Relaxed structures from a DFT study of Na on Ga's site in GaN (P63mc)

They can include metastable forms and reference structures, such as a clean host or a free molecule. Learned potentials proposed many of the starting structures, and made any amorphous part.

A periodic cell (Ga149N150Na, net moment 2 μB), relaxed in DD-r2SCAN (18.4% exact exchange):
300
Lattice="15.8551 0 0 -7.9275 13.7309 0 0 0 15.4707" pbc="T T T"
Ga 6.357 1.838 0.004
Ga 9.496 1.838 0.004
Ga 3.242 1.871 0.03
Ga 12.611 1.871 0.03
Ga 4.756 4.588 0
Ga 7.927 4.582 0.001
Ga 11.097 4.588 0
Ga -3.176 7.333 0.003
Ga 3.175 7.333 0.003
Ga 6.343 7.322 0.001
Ga 9.511 7.322 0.001
Ga -4.75 10.053 0.006
Ga -1.584 10.069 -0.001
Ga 1.582 10.069 -0.001
Ga 4.749 10.053 0.006
Ga 7.927 10.053 0.005
Ga -6.327 12.733 0.04
Ga 6.326 12.733 0.04
Ga -3.162 12.814 0.003
Ga -0.001 12.815 0
Ga 3.161 12.814 0.003
N 6.343 1.832 1.946
N 9.511 1.832 1.946
N -1.588 4.58 1.945
N 1.586 4.58 1.945
N 4.756 4.578 1.945
N 7.927 4.578 1.945
N 11.098 4.578 1.945
N -3.174 7.326 1.947
N -0.001 7.325 1.941
N 3.173 7.326 1.947
N 6.342 7.324 1.945
N 9.511 7.324 1.945
N -4.756 10.068 1.948
N -1.586 10.07 1.944
N 1.585 10.07 1.944
N 4.755 10.068 1.948
N 7.927 10.069 1.947
N -3.171 12.816 1.946
N -0.001 12.817 1.944
N 3.17 12.816 1.946
N 3.175 1.831 1.954
N 12.678 1.831 1.954
N -6.339 12.805 1.959
N 6.338 12.805 1.959
N -0.001 1.81 2.11
Ga 1.571 0.922 2.602
Ga 4.759 0.915 2.587
Ga 7.927 0.916 2.582
Ga 11.095 0.915 2.587
Ga 14.282 0.922 2.602
Ga -0.001 3.636 2.571
Ga 3.162 3.668 2.583
Ga 6.34 3.664 2.579
Ga 9.513 3.664 2.579
Ga 12.692 3.668 2.583
Ga -1.584 6.404 2.575
Ga 1.583 6.404 2.575
Ga 4.755 6.409 2.579
Ga 7.927 6.408 2.58
Ga 11.099 6.409 2.579
Ga -3.169 9.152 2.582
Ga -0.001 9.151 2.576
Ga 3.167 9.152 2.582
Ga 6.34 9.152 2.582
Ga 9.513 9.152 2.582
Ga -4.75 11.896 2.591
Ga -1.584 11.899 2.58
Ga 1.583 11.899 2.58
Ga 4.749 11.896 2.591
Ga 7.927 11.897 2.599
N 4.761 0.915 4.528
N 7.927 0.915 4.524
N 11.092 0.915 4.528
N -0.001 3.676 4.54
N 3.171 3.661 4.528
N 6.342 3.662 4.523
N 9.511 3.662 4.523
N 12.682 3.661 4.528
N -1.588 6.411 4.522
N 1.586 6.411 4.522
N 4.757 6.409 4.523
N 7.927 6.408 4.523
N 11.097 6.409 4.523
N -3.171 9.154 4.525
N -0.001 9.155 4.521
N 3.169 9.154 4.525
N 6.341 9.153 4.525
N 9.513 9.153 4.525
N -4.753 11.895 4.531
N -1.585 11.9 4.523
N 1.584 11.9 4.523
N 4.752 11.895 4.531
N 7.927 11.899 4.537
N 1.605 0.902 4.555
N 14.249 0.902 4.555
Ga -0.001 1.831 5.131
Ga 3.175 1.831 5.166
Ga 6.344 1.833 5.158
Ga 9.51 1.833 5.158
Ga 12.679 1.831 5.166
Ga -1.583 4.579 5.157
Ga 1.582 4.579 5.157
Ga 4.756 4.578 5.155
Ga 7.927 4.578 5.156
Ga 11.098 4.578 5.155
Ga -3.171 7.322 5.155
Ga -0.001 7.323 5.152
Ga 3.169 7.322 5.155
Ga 6.341 7.322 5.157
Ga 9.513 7.322 5.157
Ga -4.755 10.065 5.16
Ga -1.585 10.069 5.157
Ga 1.583 10.069 5.157
Ga 4.754 10.065 5.16
Ga 7.927 10.066 5.16
Ga -6.337 12.813 5.171
Ga -3.169 12.815 5.159
Ga -0.001 12.815 5.157
Ga 3.167 12.815 5.159
Ga 6.336 12.813 5.171
N -0.001 1.83 7.096
N 3.175 1.832 7.111
N 6.344 1.832 7.101
N 9.51 1.832 7.101
N 12.678 1.832 7.111
N -1.589 4.58 7.104
N 1.587 4.58 7.104
N 4.76 4.579 7.099
N 7.927 4.578 7.101
N 11.094 4.579 7.099
N -3.173 7.324 7.099
N -0.001 7.325 7.097
N 3.172 7.324 7.099
N 6.342 7.323 7.102
N 9.512 7.323 7.102
N -4.757 10.067 7.103
N -1.586 10.07 7.101
N 1.584 10.07 7.101
N 4.755 10.067 7.103
N 7.927 10.064 7.103
N -6.341 12.811 7.114
N -3.169 12.815 7.102
N -0.001 12.816 7.102
N 3.168 12.815 7.102
N 6.339 12.811 7.114
Ga 1.582 0.918 7.729
Ga 4.76 0.915 7.733
Ga 7.927 0.916 7.734
Ga 11.093 0.915 7.733
Ga 14.271 0.918 7.729
Ga -0.001 3.66 7.725
Ga 3.173 3.666 7.729
Ga 6.342 3.663 7.734
Ga 9.512 3.663 7.734
Ga 12.68 3.666 7.729
Ga -1.586 6.41 7.73
Ga 1.584 6.41 7.73
Ga 4.756 6.408 7.733
Ga 7.927 6.408 7.735
Ga 11.098 6.408 7.733
Ga -3.17 9.152 7.734
Ga -0.001 9.153 7.734
Ga 3.169 9.152 7.734
Ga 6.341 9.152 7.736
Ga 9.513 9.152 7.736
Ga -4.753 11.897 7.734
Ga -1.585 11.899 7.735
Ga 1.583 11.899 7.735
Ga 4.751 11.897 7.734
Ga 7.927 11.894 7.732
N 1.585 0.917 9.684
N 4.763 0.913 9.676
N 7.927 0.915 9.679
N 11.091 0.913 9.676
N 14.269 0.917 9.684
N -0.001 3.663 9.676
N 3.176 3.667 9.669
N 6.342 3.663 9.679
N 9.511 3.663 9.679
N 12.678 3.667 9.669
N -1.586 6.414 9.672
N 1.584 6.414 9.672
N 4.756 6.41 9.678
N 7.927 6.409 9.68
N 11.097 6.41 9.678
N -3.17 9.154 9.678
N -0.001 9.155 9.679
N 3.169 9.154 9.678
N 6.341 9.153 9.681
N 9.513 9.153 9.681
N -4.751 11.897 9.678
N -1.585 11.9 9.68
N 1.583 11.9 9.68
N 4.75 11.897 9.678
N 7.927 11.893 9.675
Ga -0.001 1.839 10.308
Ga 3.181 1.839 10.29
Ga 6.344 1.833 10.311
Ga 9.509 1.833 10.311
Ga 12.672 1.839 10.29
Ga -1.591 4.583 10.3
Ga 1.589 4.583 10.3
Ga 4.757 4.58 10.312
Ga 7.927 4.578 10.313
Ga 11.096 4.58 10.312
Ga -3.171 7.323 10.311
Ga -0.001 7.323 10.313
Ga 3.169 7.323 10.311
Ga 6.341 7.322 10.313
Ga 9.513 7.322 10.313
Ga -4.755 10.066 10.311
Ga -1.585 10.068 10.313
Ga 1.584 10.068 10.313
Ga 4.753 10.066 10.311
Ga 7.927 10.065 10.313
Ga -6.341 12.806 10.291
Ga -3.169 12.815 10.312
Ga -0.001 12.816 10.313
Ga 3.167 12.815 10.312
Ga 6.339 12.806 10.291
N 3.187 1.841 12.234
N 12.666 1.841 12.234
N -1.602 4.586 12.231
N 1.601 4.586 12.231
N -6.341 12.799 12.237
N 6.34 12.799 12.237
N -0.001 1.835 12.285
N 6.345 1.834 12.256
N 9.509 1.834 12.256
N 4.76 4.58 12.257
N 7.927 4.579 12.258
N 11.094 4.58 12.257
N -3.174 7.326 12.254
N -0.001 7.322 12.257
N 3.173 7.326 12.254
N 6.342 7.324 12.257
N 9.511 7.324 12.257
N -4.757 10.067 12.256
N -1.586 10.07 12.257
N 1.584 10.07 12.257
N 4.755 10.067 12.256
N 7.927 10.068 12.26
N -3.171 12.817 12.259
N -0.001 12.817 12.258
N 3.17 12.817 12.259
Ga 1.608 0.908 12.801
Ga 14.246 0.908 12.801
Ga 4.763 0.919 12.885
Ga 7.927 0.917 12.889
Ga 11.09 0.919 12.885
Ga -0.001 3.712 12.898
Ga 3.169 3.67 12.885
Ga 6.342 3.665 12.892
Ga 9.512 3.665 12.892
Ga 12.685 3.67 12.885
Ga -1.589 6.408 12.895
Ga 1.587 6.408 12.895
Ga 4.755 6.411 12.89
Ga 7.927 6.409 12.891
Ga 11.099 6.411 12.89
Ga -3.17 9.152 12.89
Ga -0.001 9.151 12.892
Ga 3.168 9.152 12.89
Ga 6.34 9.152 12.89
Ga 9.514 9.152 12.89
Ga -4.753 11.894 12.884
Ga -1.585 11.899 12.891
Ga 1.583 11.899 12.891
Ga 4.751 11.894 12.884
Ga 7.927 11.898 12.882
N 1.864 0.751 14.727
N 13.989 0.751 14.727
N 4.782 0.914 14.833
N 7.927 0.914 14.834
N 11.072 0.914 14.833
N 3.172 3.67 14.833
N 6.342 3.666 14.837
N 9.511 3.666 14.837
N 12.681 3.67 14.833
N -0.001 3.857 14.761
N -1.607 6.443 14.835
N 1.605 6.443 14.835
N 4.76 6.415 14.835
N 7.927 6.411 14.836
N 11.094 6.415 14.835
N -3.172 9.161 14.834
N -0.001 9.16 14.835
N 3.17 9.161 14.834
N 6.341 9.154 14.837
N 9.513 9.154 14.837
N -4.74 11.882 14.833
N -1.584 11.901 14.836
N 1.582 11.901 14.836
N 4.739 11.882 14.833
N 7.927 11.898 14.837
Na -0.001 1.778 15.385
Ga -1.568 4.596 15.464
Ga 1.567 4.596 15.464
Ga -0.001 7.322 15.463

A periodic cell (Ga149N150Na, charge -1, net moment 1 μB), relaxed in DD-r2SCAN (18.4% exact exchange):
300
Lattice="15.8551 0 0 -7.9275 13.7309 0 0 0 15.4707" pbc="T T T"
Ga 6.351 1.834 0.002
Ga 9.499 1.837 0.004
Ga 12.617 1.873 0.03
Ga 7.925 4.58 0.001
Ga 11.097 4.588 0.001
Ga -3.178 7.336 0.004
Ga 3.177 7.33 0.002
Ga 6.343 7.32 0.001
Ga 9.51 7.322 0.001
Ga -4.749 10.058 0.004
Ga 1.585 10.069 -0.001
Ga 4.755 10.055 0.004
Ga 7.936 10.063 0.001
Ga 6.345 12.737 0.03
Ga -0.001 12.816 -0.001
Ga 3.167 12.814 0.002
N 3.175 1.829 1.944
N 6.347 1.832 1.948
N 9.511 1.832 1.948
N -1.592 4.587 1.947
N 1.585 4.582 1.944
N 4.756 4.577 1.944
N 7.927 4.578 1.946
N 11.097 4.578 1.947
N 0 7.326 1.942
N 3.174 7.327 1.948
N 6.342 7.323 1.946
N 9.511 7.322 1.946
N -1.585 10.07 1.945
N 1.587 10.071 1.945
N 4.756 10.068 1.948
N 7.928 10.068 1.947
N -6.337 12.806 1.947
N -3.169 12.815 1.942
N 0.001 12.817 1.945
N 3.171 12.816 1.947
N 12.675 1.833 1.955
N -3.176 7.328 1.95
N -4.756 10.064 1.95
N 6.339 12.807 1.955
N -0.014 1.823 2.153
Ga 1.569 0.923 2.578
Ga 4.75 0.918 2.571
Ga 7.925 0.916 2.58
Ga 11.095 0.916 2.587
Ga 14.28 0.922 2.607
Ga -0.002 3.644 2.578
Ga 3.16 3.656 2.568
Ga 6.338 3.662 2.576
Ga 9.513 3.664 2.579
Ga 12.693 3.669 2.583
Ga -1.585 6.407 2.576
Ga 1.584 6.402 2.571
Ga 4.755 6.405 2.576
Ga 7.927 6.408 2.579
Ga 11.099 6.409 2.579
Ga -3.17 9.155 2.581
Ga 0 9.152 2.574
Ga 3.17 9.152 2.58
Ga 6.343 9.153 2.579
Ga 9.514 9.154 2.579
Ga -4.757 11.901 2.576
Ga -1.588 11.902 2.574
Ga 1.584 11.9 2.578
Ga 4.755 11.898 2.587
Ga 7.938 11.904 2.583
N 1.605 0.902 4.548
N 4.762 0.915 4.521
N 7.927 0.915 4.525
N 11.091 0.915 4.529
N -0.002 3.686 4.548
N 3.171 3.662 4.522
N 6.343 3.663 4.522
N 9.511 3.662 4.524
N 12.682 3.662 4.53
N -1.589 6.414 4.524
N 1.587 6.414 4.521
N 4.757 6.409 4.522
N 7.927 6.408 4.524
N 11.097 6.409 4.525
N -3.17 9.155 4.526
N 0 9.156 4.521
N 3.17 9.155 4.525
N 6.341 9.153 4.524
N 9.513 9.152 4.525
N -4.753 11.895 4.524
N -1.584 11.9 4.521
N 1.584 11.9 4.524
N 4.752 11.895 4.529
N 7.926 11.898 4.53
N 14.241 0.9 4.562
Ga 0.001 1.832 5.115
Ga 3.173 1.829 5.156
Ga 6.34 1.831 5.154
Ga 9.509 1.832 5.158
Ga 12.678 1.831 5.169
Ga -1.584 4.582 5.16
Ga 1.585 4.58 5.156
Ga 4.753 4.575 5.151
Ga 7.925 4.577 5.156
Ga 11.098 4.578 5.156
Ga -3.171 7.325 5.156
Ga 0 7.323 5.152
Ga 3.17 7.322 5.154
Ga 6.341 7.322 5.156
Ga 9.512 7.323 5.157
Ga -4.756 10.069 5.156
Ga -1.585 10.07 5.155
Ga 1.584 10.069 5.156
Ga 4.755 10.066 5.158
Ga 7.928 10.069 5.156
Ga -6.337 12.815 5.16
Ga -3.171 12.816 5.152
Ga -0.002 12.815 5.156
Ga 3.169 12.815 5.158
Ga 6.338 12.811 5.169
N -0.001 1.831 7.086
N 3.176 1.832 7.103
N 6.343 1.832 7.099
N 9.51 1.832 7.103
N 12.677 1.833 7.113
N -1.59 4.582 7.106
N 1.589 4.581 7.103
N 4.76 4.579 7.096
N 7.927 4.578 7.101
N 11.093 4.58 7.1
N -3.173 7.325 7.101
N 0 7.326 7.097
N 3.172 7.324 7.099
N 6.342 7.323 7.101
N 9.512 7.323 7.102
N -4.757 10.067 7.101
N -1.585 10.07 7.101
N 1.585 10.07 7.102
N 4.756 10.067 7.103
N 7.927 10.064 7.1
N -6.341 12.81 7.106
N -3.169 12.815 7.097
N 0 12.815 7.102
N 3.168 12.814 7.103
N 6.34 12.809 7.113
Ga 1.582 0.919 7.723
Ga 4.757 0.915 7.732
Ga 7.925 0.916 7.735
Ga 11.094 0.915 7.735
Ga 14.275 0.919 7.727
Ga 0 3.657 7.723
Ga 3.173 3.663 7.728
Ga 6.34 3.662 7.734
Ga 9.511 3.663 7.735
Ga 12.681 3.666 7.731
Ga -1.585 6.411 7.733
Ga 1.585 6.409 7.732
Ga 4.755 6.407 7.734
Ga 7.927 6.408 7.736
Ga 11.098 6.409 7.735
Ga -3.171 9.154 7.735
Ga -0.001 9.153 7.736
Ga 3.17 9.152 7.735
Ga 6.342 9.153 7.735
Ga 9.513 9.154 7.735
Ga -4.754 11.899 7.733
Ga -1.587 11.9 7.736
Ga 1.583 11.899 7.736
Ga 4.753 11.897 7.735
Ga 7.93 11.896 7.731
N 1.585 0.916 9.67
N 4.761 0.913 9.673
N 7.926 0.915 9.679
N 11.092 0.913 9.678
N 14.271 0.916 9.679
N 0 3.662 9.67
N 3.176 3.665 9.666
N 6.342 3.662 9.678
N 9.511 3.663 9.68
N 12.677 3.666 9.67
N -1.586 6.414 9.673
N 1.585 6.414 9.673
N 4.756 6.408 9.678
N 7.927 6.408 9.68
N 11.098 6.409 9.679
N -3.171 9.155 9.678
N 0 9.155 9.68
N 3.17 9.154 9.679
N 6.342 9.153 9.68
N 9.513 9.153 9.679
N -4.752 11.898 9.673
N -1.585 11.9 9.68
N 1.584 11.9 9.681
N 4.75 11.896 9.678
N 7.928 11.893 9.67
Ga 0.007 1.836 10.317
Ga 3.174 1.834 10.302
Ga 6.339 1.831 10.314
Ga 9.509 1.832 10.313
Ga 12.678 1.837 10.292
Ga -1.587 4.58 10.302
Ga 1.589 4.579 10.302
Ga 4.754 4.576 10.314
Ga 7.925 4.577 10.315
Ga 11.097 4.579 10.315
Ga -3.17 7.324 10.314
Ga 0 7.322 10.316
Ga 3.169 7.321 10.314
Ga 6.34 7.322 10.315
Ga 9.513 7.324 10.314
Ga -4.756 10.071 10.314
Ga -1.586 10.069 10.315
Ga 1.584 10.068 10.315
Ga 4.755 10.066 10.313
Ga 7.928 10.068 10.315
Ga -6.341 12.813 10.302
Ga -3.173 12.817 10.316
Ga -0.002 12.816 10.315
Ga 3.169 12.815 10.314
Ga 6.344 12.808 10.292
N 3.186 1.84 12.229
N 12.669 1.839 12.234
N -1.602 4.587 12.23
N 1.601 4.586 12.229
N -6.342 12.797 12.23
N 6.341 12.799 12.234
N 0.005 1.834 12.271
N 6.345 1.832 12.255
N 9.51 1.833 12.257
N 4.76 4.579 12.256
N 7.927 4.578 12.258
N 11.094 4.579 12.258
N -3.174 7.326 12.255
N 0 7.322 12.258
N 3.173 7.326 12.255
N 6.342 7.323 12.258
N 9.512 7.323 12.258
N -4.756 10.066 12.255
N -1.585 10.07 12.258
N 1.586 10.07 12.259
N 4.757 10.066 12.257
N 7.927 10.065 12.258
N -3.172 12.817 12.258
N 0 12.816 12.259
N 3.171 12.816 12.26
Ga 14.264 0.913 12.803
Ga 1.617 0.9 12.902
Ga 4.752 0.921 12.899
Ga 7.924 0.917 12.892
Ga 11.095 0.919 12.886
Ga 0.001 3.697 12.902
Ga 3.166 3.659 12.89
Ga 6.339 3.661 12.893
Ga 9.512 3.664 12.893
Ga 12.689 3.668 12.885
Ga -1.588 6.405 12.898
Ga 1.587 6.401 12.899
Ga 4.755 6.406 12.893
Ga 7.927 6.408 12.892
Ga 11.1 6.411 12.892
Ga -3.172 9.154 12.894
Ga -0.001 9.151 12.894
Ga 3.17 9.151 12.892
Ga 6.343 9.152 12.893
Ga 9.516 9.154 12.892
Ga -4.76 11.9 12.898
Ga -1.589 11.902 12.894
Ga 1.584 11.9 12.894
Ga 4.758 11.896 12.886
Ga 7.936 11.902 12.885
N 13.985 0.752 14.723
N 1.773 0.794 14.755
N 4.8 0.917 14.837
N 7.935 0.915 14.836
N 11.076 0.914 14.834
N 3.173 3.663 14.832
N 6.346 3.666 14.838
N 9.512 3.666 14.839
N 12.68 3.673 14.834
N -0.012 3.886 14.755
N 1.608 6.445 14.837
N 4.762 6.41 14.838
N 7.928 6.408 14.836
N 11.093 6.413 14.837
N -1.611 6.453 14.836
N 9.515 9.147 14.837
N -3.169 9.156 14.836
N 0.002 9.161 14.837
N 3.174 9.161 14.836
N 6.345 9.152 14.839
N -4.731 11.856 14.836
N -1.579 11.899 14.837
N 1.586 11.901 14.838
N 4.744 11.882 14.834
N 7.935 11.891 14.834
Na -0.028 1.815 15.425
Ga 3.168 1.812 15.457
Ga -1.569 4.607 15.464
Ga 1.567 4.584 15.457
Ga 4.747 4.572 15.467
Ga 0.001 7.32 15.461
Ga -1.585 10.07 15.468
Ga -6.308 12.816 15.464
Ga -3.174 12.819 15.461

A periodic cell (Ga149N150Na, charge -2), relaxed in DD-r2SCAN (18.4% exact exchange):
300
Lattice="15.8551 0 0 -7.9275 13.7309 0 0 0 15.4707" pbc="T T T"
Ga 6.353 1.833 0.003
Ga 9.501 1.833 0.003
Ga 7.927 4.58 0.001
Ga -3.179 7.332 0.003
Ga 3.178 7.332 0.003
Ga 6.344 7.322 0.001
Ga 9.51 7.322 0.001
Ga -4.754 10.058 0.003
Ga 4.752 10.058 0.003
N 3.18 1.831 1.945
N 12.673 1.831 1.945
N -1.591 4.586 1.945
N 1.59 4.586 1.945
N 4.758 4.578 1.946
N 7.927 4.579 1.948
N 11.096 4.578 1.946
N -0.001 7.325 1.943
N 6.343 7.322 1.948
N 9.511 7.322 1.948
N -1.587 10.069 1.946
N 1.585 10.069 1.946
N 7.927 10.067 1.946
N -6.337 12.807 1.945
N -3.17 12.815 1.943
N -0.001 12.816 1.946
N 3.169 12.815 1.943
N 6.336 12.807 1.945
N 6.347 1.833 1.951
N 9.506 1.833 1.951
N -3.177 7.327 1.951
N 3.175 7.327 1.951
N -4.756 10.063 1.951
N 4.755 10.063 1.951
N -0.001 1.831 2.185
Ga 1.573 0.922 2.579
Ga 4.752 0.918 2.572
Ga 7.927 0.916 2.58
Ga 11.102 0.918 2.572
Ga 14.28 0.922 2.579
Ga -0.001 3.648 2.579
Ga 3.161 3.656 2.568
Ga 6.339 3.662 2.577
Ga 9.514 3.662 2.577
Ga 12.693 3.656 2.568
Ga -1.586 6.403 2.572
Ga 1.585 6.403 2.572
Ga 4.755 6.406 2.577
Ga 7.927 6.408 2.579
Ga 11.099 6.406 2.577
Ga -3.172 9.154 2.58
Ga -0.001 9.151 2.573
Ga 3.171 9.154 2.58
Ga 6.343 9.156 2.577
Ga 9.511 9.156 2.577
Ga -4.761 11.902 2.572
Ga -1.589 11.902 2.573
Ga 1.587 11.902 2.573
Ga 4.76 11.902 2.572
Ga 7.927 11.911 2.568
N 4.764 0.914 4.523
N 7.927 0.914 4.526
N 11.09 0.914 4.523
N 3.172 3.663 4.524
N 6.343 3.663 4.524
N 9.511 3.663 4.524
N 12.682 3.663 4.524
N -1.589 6.416 4.523
N 1.588 6.416 4.523
N 4.758 6.409 4.524
N 7.927 6.408 4.525
N 11.096 6.409 4.524
N -3.17 9.155 4.526
N -0.001 9.156 4.522
N 3.169 9.155 4.526
N 6.341 9.152 4.524
N 9.512 9.152 4.524
N -4.752 11.894 4.523
N -1.584 11.899 4.522
N 1.583 11.899 4.522
N 4.751 11.894 4.523
N 7.927 11.898 4.524
N 1.613 0.899 4.552
N 14.241 0.899 4.552
N -0.001 3.694 4.552
Ga -0.001 1.831 5.098
Ga 3.174 1.829 5.158
Ga 6.342 1.83 5.154
Ga 9.512 1.83 5.154
Ga 12.68 1.829 5.158
Ga -1.586 4.581 5.158
Ga 1.585 4.581 5.158
Ga 4.753 4.576 5.152
Ga 7.927 4.577 5.157
Ga 11.1 4.576 5.152
Ga -3.171 7.324 5.154
Ga -0.001 7.323 5.151
Ga 3.17 7.324 5.154
Ga 6.341 7.323 5.157
Ga 9.513 7.323 5.157
Ga -4.757 10.069 5.154
Ga -1.585 10.07 5.155
Ga 1.584 10.07 5.155
Ga 4.755 10.069 5.154
Ga 7.927 10.072 5.152
Ga -6.339 12.814 5.158
Ga -3.172 12.816 5.151
Ga -0.001 12.815 5.155
Ga 3.171 12.816 5.151
Ga 6.338 12.814 5.158
N -0.001 1.831 7.076
N 3.177 1.833 7.104
N 6.344 1.832 7.1
N 9.51 1.832 7.1
N 12.677 1.833 7.104
N -1.591 4.582 7.104
N 1.59 4.582 7.104
N 4.76 4.58 7.098
N 7.927 4.578 7.102
N 11.094 4.58 7.098
N -3.173 7.325 7.1
N -0.001 7.326 7.098
N 3.172 7.325 7.1
N 6.342 7.323 7.102
N 9.512 7.323 7.102
N -4.757 10.067 7.1
N -1.586 10.07 7.102
N 1.584 10.07 7.102
N 4.755 10.067 7.1
N 7.927 10.064 7.098
N -6.341 12.809 7.104
N -3.169 12.814 7.098
N -0.001 12.815 7.102
N 3.168 12.814 7.098
N 6.34 12.809 7.104
Ga 1.578 0.919 7.72
Ga 4.756 0.915 7.734
Ga 7.927 0.916 7.736
Ga 11.097 0.915 7.734
Ga 14.276 0.919 7.72
Ga -0.001 3.654 7.72
Ga 3.173 3.663 7.73
Ga 6.341 3.662 7.735
Ga 9.513 3.662 7.735
Ga 12.681 3.663 7.73
Ga -1.586 6.409 7.734
Ga 1.584 6.409 7.734
Ga 4.756 6.407 7.735
Ga 7.927 6.408 7.737
Ga 11.098 6.407 7.735
Ga -3.172 9.154 7.736
Ga -0.001 9.153 7.737
Ga 3.171 9.154 7.736
Ga 6.342 9.155 7.735
Ga 9.512 9.155 7.735
Ga -4.756 11.9 7.734
Ga -1.587 11.901 7.737
Ga 1.586 11.901 7.737
Ga 4.755 11.9 7.734
Ga 7.927 11.898 7.73
N 1.584 0.916 9.666
N 4.761 0.912 9.673
N 7.927 0.915 9.679
N 11.093 0.912 9.673
N 14.27 0.916 9.666
N -0.001 3.661 9.666
N 3.176 3.665 9.667
N 6.342 3.662 9.678
N 9.512 3.662 9.678
N 12.678 3.665 9.667
N -1.586 6.414 9.673
N 1.585 6.414 9.673
N 4.757 6.408 9.678
N 7.927 6.408 9.681
N 11.097 6.408 9.678
N -3.171 9.154 9.679
N -0.001 9.154 9.681
N 3.17 9.154 9.679
N 6.341 9.153 9.678
N 9.513 9.153 9.678
N -4.752 11.898 9.673
N -1.586 11.9 9.681
N 1.584 11.9 9.681
N 4.751 11.897 9.673
N 7.927 11.894 9.667
Ga -0.001 1.831 10.328
Ga 3.17 1.833 10.303
Ga 6.34 1.83 10.316
Ga 9.514 1.83 10.316
Ga 12.684 1.833 10.303
Ga -1.587 4.576 10.303
Ga 1.586 4.576 10.303
Ga 4.754 4.576 10.317
Ga 7.927 4.576 10.316
Ga 11.1 4.576 10.317
Ga -3.17 7.322 10.316
Ga -0.001 7.32 10.319
Ga 3.169 7.322 10.316
Ga 6.34 7.324 10.316
Ga 9.514 7.324 10.316
Ga -4.757 10.071 10.317
Ga -1.587 10.069 10.317
Ga 1.585 10.069 10.317
Ga 4.756 10.071 10.316
Ga 7.927 10.072 10.317
Ga -6.344 12.815 10.303
Ga -3.174 12.817 10.319
Ga -0.001 12.816 10.317
Ga 3.173 12.817 10.319
Ga 6.343 12.815 10.303
N 3.185 1.841 12.228
N 12.668 1.841 12.228
N -1.602 4.585 12.228
N 1.601 4.585 12.228
N -6.344 12.798 12.228
N 6.342 12.798 12.228
N -0.001 1.831 12.262
N 6.344 1.832 12.256
N 9.51 1.832 12.256
N 4.761 4.58 12.257
N 7.927 4.578 12.259
N 11.093 4.58 12.257
N -3.174 7.325 12.256
N -0.001 7.322 12.26
N 3.173 7.325 12.256
N 6.342 7.323 12.259
N 9.512 7.323 12.259
N -4.757 10.066 12.256
N -1.586 10.069 12.26
N 1.585 10.069 12.26
N 4.755 10.066 12.256
N 7.927 10.064 12.257
N -3.173 12.816 12.26
N -0.001 12.815 12.26
N 3.172 12.816 12.26
Ga 1.601 0.906 12.905
Ga 4.748 0.922 12.901
Ga 7.927 0.918 12.896
Ga 11.106 0.922 12.901
Ga 14.253 0.906 12.905
Ga -0.001 3.68 12.905
Ga 3.163 3.658 12.89
Ga 6.34 3.661 12.895
Ga 9.514 3.661 12.895
Ga 12.69 3.658 12.89
Ga -1.587 6.398 12.901
Ga 1.586 6.398 12.901
Ga 4.754 6.407 12.895
Ga 7.927 6.408 12.893
Ga 11.1 6.407 12.895
Ga -0.001 9.15 12.897
Ga -3.174 9.153 12.896
Ga 3.172 9.153 12.896
Ga 6.341 9.156 12.895
Ga 9.513 9.156 12.895
Ga -4.766 11.904 12.901
Ga -1.59 11.902 12.897
Ga 1.588 11.902 12.897
Ga 4.765 11.904 12.901
Ga 7.927 11.908 12.89
N 1.798 0.793 14.751
N 14.056 0.793 14.751
N 4.806 0.918 14.838
N 7.927 0.916 14.837
N 11.048 0.918 14.838
N 3.177 3.666 14.833
N 6.347 3.667 14.839
N 9.507 3.667 14.839
N 12.676 3.666 14.833
N -0.001 3.907 14.751
N -1.613 6.45 14.838
N 1.612 6.45 14.838
N 4.763 6.41 14.839
N 7.927 6.408 14.837
N 11.091 6.41 14.839
N 6.343 9.147 14.839
N 9.511 9.147 14.839
N -3.172 9.154 14.837
N -0.001 9.158 14.839
N 3.17 9.154 14.837
N -4.734 11.856 14.838
N -1.582 11.898 14.839
N 1.581 11.898 14.839
N 4.733 11.856 14.838
N 7.927 11.892 14.833
Na -0.001 1.831 15.445
Ga 3.174 1.812 15.456
Ga 12.68 1.812 15.456
Ga -1.572 4.59 15.456
Ga 1.571 4.59 15.456
Ga 4.749 4.573 15.468
Ga 11.105 4.573 15.468
Ga -0.001 7.315 15.46
Ga -1.587 10.069 15.468
Ga 1.586 10.069 15.468
Ga 7.927 10.077 15.468
Ga -6.325 12.822 15.456
Ga -3.179 12.82 15.46
Ga -0.001 12.817 15.468
Ga 3.177 12.82 15.46
Ga 6.323 12.822 15.456
